Relaxed crystal structures

Mg2NiO3 (P63/mmc), relaxed in r2SCAN+U:
{"group": "P6_3/mmc", "cell": {"a": 2.957, "c": 14.733}, "sites": [["Ni", "2a", 0, 0, 0], ["Mg", "4f", "1/3", "2/3", 0.6634], ["O", "4f", "1/3", "2/3", 0.083], ["O", "2b", 0, 0, 0.25]]}

Mg3NiO4 (Cmcm), relaxed in r2SCAN+U:
{"group": "Cmcm", "cell": {"a": 7.169, "b": 11.72, "c": 4.173}, "sites": [["Mg", "4c", 0, 0.1741, 0.25], ["Mg", "8g", 0.244, 0.9138, 0.25], ["Ni", "4c", 0, 0.6548, 0.25], ["O", "4c", 0, 0.345, 0.25], ["O", "4c", 0, 0.8279, 0.25], ["O", "8g", 0.2395, 0.0863, 0.25]]}

Mg3NiO4 (Pmmn), relaxed in r2SCAN+U:
{"group": "Pmmn", "origin": 2, "cell": {"a": 14.405, "b": 3.02, "c": 7.435}, "sites": [["Mg", "2a", 0.25, 0.25, 0.0138], ["O", "2a", 0.25, 0.25, 0.5122], ["O", "2b", 0.25, 0.75, 0.1715], ["Mg", "2b", 0.25, 0.75, 0.6673], ["Mg", "4f", 0.3556, 0.25, 0.3606], ["O", "4f", 0.3523, 0.25, 0.8474], ["Mg", "4f", 0.418, 0.75, -0.0173], ["O", "4f", 0.4191, 0.75, 0.4944], ["Ni", "4f", 0.4666, 0.25, 0.6624], ["O", "4f", 0.4608, 0.25, 0.1611]]}

Mg4NiO5 (P2/m), relaxed in r2SCAN+U:
{"group": "P2/m", "cell": {"a": 12.724, "b": 15.185, "c": 2.969, "beta": 96.5}, "sites": [["O", "1a", 0, 0, 0], ["Mg", "2m", 0.1717, 0, 0.1763], ["O", "2m", 0.3356, 0, 0.3476], ["Mg", "1g", 0.5, 0, 0.5], ["Mg", "2k", 0, 0.0971, 0.5], ["O", "4o", 0.1697, 0.0978, 0.6839], ["Ni", "4o", 0.3356, 0.1005, 0.8576], ["O", "2j", 0.5, 0.1003, 0], ["O", "2i", 0, 0.1867, 0], ["Mg", "4o", 0.167, 0.1906, 0.1961], ["O", "4o", 0.3331, 0.1999, 0.3903], ["Mg", "2l", 0.5, 0.1997, 0.5], ["Mg", "2i", 0, 0.3134, 0], ["O", "4o", 0.1679, 0.309, 0.9509], ["Mg", "4o", 0.3335, 0.3015, 0.9461], ["O", "2j", 0.5, 0.2994, 0], ["O", "2k", 0, 0.4031, 0.5], ["Mg", "4o", 0.1721, 0.4021, 0.4759], ["O", "4o", 0.3363, 0.4001, 0.4766], ["Mg", "2l", 0.5, 0.4012, 0.5], ["Mg", "1b", 0, 0.5, 0], ["O", "2n", 0.1679, 0.5, 0.9855], ["Ni", "2n", 0.3348, 0.5, 0.9843], ["O", "1e", 0.5, 0.5, 0]]}

Mg4NiO5 (Ama2), relaxed in r2SCAN+U:
{"group": "Ama2", "cell": {"a": 15.124, "b": 33.669, "c": 2.974}, "sites": [["O", "8c", 0.0624, 0.0316, 0.068], ["Mg", "8c", 0.0557, 0.0943, 0.1717], ["O", "8c", 0.0492, 0.1566, 0.24], ["Mg", "8c", 0.0515, 0.219, 0.2549], ["Mg", "8c", 0.0623, 0.9687, 0.9487], ["O", "8c", 0.0554, 0.9057, 0.8293], ["Mg", "8c", 0.0512, 0.8431, 0.7813], ["O", "8c", 0.0485, 0.7811, 0.7655], ["Mg", "8c", 0.1525, 0.0323, 0.5585], ["O", "8c", 0.1516, 0.0952, 0.6452], ["Ni", "8c", 0.1493, 0.1571, 0.71], ["O", "8c", 0.1498, 0.219, 0.7483], ["O", "8c", 0.1528, 0.9679, 0.4544], ["Mg", "8c", 0.1514, 0.9045, 0.3633], ["O", "8c", 0.1506, 0.8428, 0.3091], ["Ni", "8c", 0.1487, 0.7811, 0.2742], ["O", "4b", 0.25, 0.0318, 0.0528], ["Mg", "4b", 0.25, 0.096, 0.1333], ["O", "4b", 0.25, 0.1574, 0.2009], ["Mg", "4b", 0.25, 0.2192, 0.2448], ["Mg", "4b", 0.25, 0.9682, 0.9583], ["O", "4b", 0.25, 0.9051, 0.8759], ["Mg", "4b", 0.25, 0.8417, 0.8195], ["O", "4b", 0.25, 0.7807, 0.7773]]}

Mg4NiO5 (Fdd2), relaxed in r2SCAN+U:
{"group": "Fdd2", "cell": {"a": 30.275, "b": 33.567, "c": 2.984}, "sites": [["O", "16b", 0.0315, 0.0309, 0.0623], ["Mg", "16b", 0.0291, 0.0921, 0.1609], ["O", "16b", 0.0249, 0.1552, 0.2291], ["Mg", "16b", 0.0243, 0.2183, 0.2465], ["Mg", "16b", 0.0327, 0.9694, 0.9585], ["O", "16b", 0.028, 0.9074, 0.8411], ["Mg", "16b", 0.0251, 0.8454, 0.7772], ["O", "16b", 0.0244, 0.7816, 0.7595], ["Ni", "16b", 0.0779, 0.0319, 0.552], ["O", "16b", 0.0763, 0.0944, 0.635], ["Mg", "16b", 0.0747, 0.1563, 0.6885], ["O", "16b", 0.0737, 0.2186, 0.7339], ["O", "16b", 0.078, 0.9686, 0.4633], ["Ni", "16b", 0.0763, 0.9057, 0.3767], ["O", "16b", 0.0747, 0.8435, 0.315], ["Mg", "16b", 0.0735, 0.7813, 0.2731], ["O", "16b", 0.128, 0.0313, 0.0354], ["Mg", "16b", 0.1264, 0.0938, 0.0956], ["Mg", "16b", 0.1272, 0.9688, 0.9738], ["O", "16b", 0.1266, 0.9062, 0.9115]]}

Mg4NiO5 (Fdd2), relaxed in r2SCAN:
{"group": "Fdd2", "cell": {"a": 30.191, "b": 33.516, "c": 2.987}, "sites": [["O", "16b", 0.032, 0.0309, 0.06], ["Mg", "16b", 0.0291, 0.0925, 0.1518], ["O", "16b", 0.0252, 0.1554, 0.2326], ["Mg", "16b", 0.0243, 0.2184, 0.2506], ["Mg", "16b", 0.0321, 0.9693, 0.962], ["O", "16b", 0.0289, 0.9071, 0.8534], ["Mg", "16b", 0.0249, 0.8449, 0.7842], ["O", "16b", 0.0245, 0.7816, 0.7643], ["Mg", "16b", 0.0782, 0.0315, 0.5505], ["O", "16b", 0.0763, 0.0941, 0.628], ["Mg", "16b", 0.0756, 0.1563, 0.6867], ["O", "16b", 0.0736, 0.2186, 0.7378], ["O", "16b", 0.0778, 0.9686, 0.4673], ["Mg", "16b", 0.0768, 0.9058, 0.386], ["O", "16b", 0.0749, 0.8437, 0.3248], ["Mg", "16b", 0.0743, 0.7814, 0.2787], ["O", "16b", 0.1276, 0.0312, 0.038], ["Ni", "16b", 0.1262, 0.0937, 0.0993], ["Ni", "16b", 0.1275, 0.9687, 0.9777], ["O", "16b", 0.1262, 0.9063, 0.9148]]}

Mg4NiO5 (C2/c), relaxed in r2SCAN:
{"group": "C2/c", "cell": {"a": 2.987, "b": 30.21, "c": 16.829, "beta": 94.31}, "sites": [["O", "4e", 0, 0.0936, 0.25], ["Mg", "8f", 0.9679, 0.0945, 0.3728], ["O", "8f", 0.927, 0.099, 0.4976], ["Mg", "8f", 0.9529, 0.101, 0.6233], ["O", "4e", 0, 0.8993, 0.25], ["Mg", "4e", 0, 0.1589, 0.25], ["O", "8f", 0.1761, 0.1558, 0.3737], ["Mg", "8f", 0.3282, 0.1521, 0.4965], ["O", "8f", 0.4265, 0.1499, 0.6237], ["Mg", "4e", 0, 0.3504, 0.25], ["Mg", "4e", 0, 0.5478, 0.25], ["O", "8f", 0.4816, 0.0481, 0.3754], ["Mg", "8f", 0.4708, 0.0498, 0.5002], ["O", "8f", 0.4806, 0.0509, 0.6245], ["Mg", "4e", 0, 0.4484, 0.25], ["O", "4e", 0, 0.9976, 0.25], ["Mg", "8f", 0.0028, 0.9978, 0.375], ["O", "4a", 0, 0, 0], ["O", "4e", 0, 0.7038, 0.25], ["Ni", "8f", 0.6534, 0.2025, 0.3764], ["O", "8f", 0.7914, 0.2005, 0.5008], ["Mg", "8f", 0.8956, 0.2002, 0.625], ["O", "4e", 0, 0.8017, 0.25], ["Ni", "4e", 0, 0.2527, 0.25], ["O", "8f", 0.1229, 0.2521, 0.3749], ["Ni", "4d", 0.25, 0.25, 0.5]]}

Mg7Ni3O10 (Fdd2), relaxed in r2SCAN:
{"group": "Fdd2", "cell": {"a": 30.184, "b": 33.497, "c": 2.968}, "sites": [["O", "16b", 0.0321, 0.0303, 0.0701], ["Mg", "16b", 0.0268, 0.0916, 0.1981], ["O", "16b", 0.0246, 0.1551, 0.2347], ["Mg", "16b", 0.0243, 0.2182, 0.2496], ["Ni", "16b", 0.0313, 0.9694, 0.9511], ["O", "16b", 0.0264, 0.9076, 0.8106], ["Mg", "16b", 0.0254, 0.8451, 0.777], ["O", "16b", 0.0246, 0.7815, 0.7619], ["Ni", "16b", 0.078, 0.0313, 0.5598], ["O", "16b", 0.076, 0.094, 0.6468], ["Mg", "16b", 0.0742, 0.1559, 0.6966], ["O", "16b", 0.0737, 0.2183, 0.7371], ["O", "16b", 0.0784, 0.9683, 0.4602], ["Ni", "16b", 0.0764, 0.9062, 0.3712], ["O", "16b", 0.0746, 0.8436, 0.3123], ["Mg", "16b", 0.0736, 0.7811, 0.275], ["O", "16b", 0.1278, 0.031, 0.0386], ["Mg", "16b", 0.1258, 0.0937, 0.1017], ["Mg", "16b", 0.1271, 0.9686, 0.9746], ["O", "16b", 0.1263, 0.9062, 0.9127]]}
